Relaxed structures from a DFT study of N on O's site in amorphous Ga2O3

They can include metastable forms and reference structures, such as a clean host or a free molecule. Learned potentials proposed many of the starting structures, and made any amorphous part.

A periodic cell (Ga72NO107, charge -1), relaxed in HSE06:
180
Lattice="12.8758 0 0 0 12.8758 0 0 0 12.8758" pbc="T T T"
O 0.016 6.021 0.035
Ga 1.11 7.632 0.046
O 0.049 3.044 0.051
Ga 11.002 9.48 0.139
O 1.723 0.78 0.179
O 2.968 3.473 0.174
O 7.874 6.245 0.325
O 2.536 8.97 0.36
O 1.152 11.067 0.357
Ga 11.323 2.241 0.75
O 12.537 8.656 0.826
Ga 1.538 2.441 0.89
Ga 4.745 3.144 0.937
O 2.613 6.498 0.899
Ga 3.847 7.854 0.852
O 8.292 12.094 0.967
O 11.998 0.474 1.054
O 4.662 1.255 1.145
O 10.775 4.324 1.234
Ga 6.711 7.42 1.211
Ga 6.951 10.8 1.164
O 6.339 4.111 1.318
O 7.556 9.061 1.435
O 9.524 2.078 1.477
Ga 12.214 5.441 1.56
O 10.398 9.438 1.929
Ga 1.291 10.562 2.107
Ga 8.838 0.513 2.164
Ga 2.642 5.211 2.203
O 4.814 8.655 2.211
O 5.584 11.461 2.191
O 3.847 3.78 2.527
O 0.815 4.849 2.548
Ga 5.492 0.396 2.58
O 11.386 6.733 2.591
Ga 11.92 8.498 2.621
O 11.737 2.35 2.685
O 2.815 11.216 2.742
O 7.171 1.156 2.802
O 1.574 2.342 2.75
O 6.282 6.483 2.783
Ga 11.96 0.246 2.908
Ga 6.983 4.762 2.885
Ga 8.845 9.249 2.852
Ga 9.997 3.236 3.019
O 0.938 8.882 3.011
O 8.806 4.752 3.085
Ga 4.298 10.343 3.15
O 12.818 11.417 3.172
O 10.151 12.799 3.334
O 3.367 6.338 3.513
Ga 0.128 3.37 3.562
O 8.03 10.671 3.607
Ga 10.075 6.022 3.713
O 8.841 7.548 3.654
Ga 3.187 2.487 3.786
Ga 4.904 7.427 3.765
O 4.434 1.031 3.945
O 11.175 4.411 4.078
O 6.417 3.667 4.287
O 9.22 2.177 4.442
O 11.385 9.107 4.392
Ga 7.375 2.024 4.516
Ga 1.948 8.482 4.497
O 3.734 8.878 4.473
O 12.226 0.858 4.695
O 6.184 8.395 4.756
Ga 12.553 10.481 4.787
O 4.692 11.229 4.859
Ga 10.335 0.712 5.115
O 2.312 1.413 5.147
Ga 7.682 7.432 5.127
O 3.079 3.86 5.219
Ga 7.782 11.455 5.205
O 6.922 0.317 5.264
O 0.381 3.795 5.342
Ga 3.146 5.687 5.286
Ga 3.613 12.795 5.339
O 10.719 6.471 5.435
O 1.727 6.931 5.448
O 4.977 6.09 5.612
O 1.104 9.629 5.666
Ga 10.53 8.258 5.819
Ga 5.204 9.689 5.781
Ga 11.818 4.928 5.878
O 7.718 5.682 5.864
Ga 0.536 0.154 6.011
Ga 6.185 4.528 5.992
O 9.317 12.128 5.978
O 12.046 11.631 6.112
O 2.109 11.979 6.089
Ga 1.715 2.827 6.196
O 8.731 8.533 6.168
O 6.825 10.472 6.488
O 6.82 2.708 6.597
Ga 6.284 0.851 6.892
O 10.356 1.379 6.921
O 4.532 0.417 7.052
O 0.571 1.572 7.168
O 4.541 8.694 7.189
O 11.258 9.118 7.24
Ga 1.892 10.408 7.238
O 12.789 5.955 7.253
Ga 1.322 7.111 7.279
O 10.993 4.176 7.429
O 2.96 6.153 7.508
Ga 5.005 6.897 7.534
Ga 9.333 0.015 7.677
Ga 8.235 6.04 7.686
O 6.885 7.355 7.701
Ga 7.536 9.154 7.656
O 5.21 4.891 7.782
O 2.353 3.208 7.893
Ga 11.708 10.846 7.85
O 7.67 0.682 8.086
Ga 10.997 2.509 8.202
O 9.837 6.623 8.228
O 1.413 8.704 8.18
O 0.584 11.383 8.164
O 3.487 10.785 8.253
Ga 7.777 2.661 8.357
Ga 3.359 4.607 8.368
O 7.685 4.539 8.562
Ga 11.463 5.652 8.582
O 10.548 12.045 8.726
Ga 3.891 12.553 8.658
Ga 1.257 1.998 8.903
Ga 10.56 8.454 8.879
O 8.919 9.226 8.883
Ga 4.58 9.334 9.027
O 6.43 9.86 9.169
O 2.273 0.414 9.252
O 9.389 2.394 9.268
O 12.308 2.203 9.418
O 6.188 2.598 9.394
O 4.747 7.431 9.442
Ga 5.941 4.434 9.508
O 11.823 7.302 9.47
O 11.725 9.926 9.634
Ga 1.029 12.028 9.802
Ga 0.515 8.946 9.896
O 5.249 12.598 9.922
O 4.003 4.373 10.038
O 12.183 4.853 10.184
Ga 7.912 9.69 10.388
O 1.544 2.957 10.524
O 1.571 10.46 10.54
Ga 10.75 11.762 10.653
O 4.233 9.704 10.848
O 8.892 11.148 10.763
Ga 5.765 1.6 10.896
O 6.407 5.513 10.912
Ga 5.775 7.251 10.94
O 12.598 12.695 10.853
Ga 12.597 3.219 11.009
Ga 9.157 2.048 11.117
Ga 12.29 6.466 11.149
N 0.89 7.641 11.107
O 7.443 8.048 11.082
Ga 3.218 3.211 11.23
Ga 5.192 11.23 11.162
O 3.933 1.479 11.258
O 7.424 1.071 11.457
O 9.892 0.411 11.554
O 10.292 6.08 11.655
O 10.807 2.883 11.792
O 8.446 3.686 11.908
O 9.827 8.747 11.884
Ga 8.893 7.236 11.987
Ga 2.576 10.341 12.047
Ga 8.263 12.37 11.97
O 5.534 3.219 12.051
O 6.697 11.01 12.169
O 11.328 11.107 12.341
Ga 6.899 4.505 12.441
Ga 10.01 4.48 12.434
O 3.853 11.664 12.41
Ga 12.802 12.292 12.668
Ga 3.461 0.501 12.777
O 5.337 7.384 12.774
